Relaxed structures from a DFT study of gaseous TeO; name: tellurium monoxide

They can include metastable forms and fragments. An ion may have rearranged or come apart. Learned potentials proposed many of the starting structures.

The neutral form of TeO (1 O and 1 Te atoms, triplet), relaxed in ωB97X-D3(BJ):
2
pbc="F F F"
Te 0.826 0.216 -0.293
O -0.826 -0.216 0.293

The cation of TeO (1 O and 1 Te atoms, charge +1, doublet), relaxed in ωB97X-D3(BJ):
2
pbc="F F F"
Te 0.793 0.213 -0.296
O -0.793 -0.213 0.296

The anion of TeO (1 O and 1 Te atoms, charge -1, doublet), relaxed in ωB97X-D3(BJ):
2
pbc="F F F"
Te 0.868 0.205 -0.296
O -0.868 -0.205 0.296
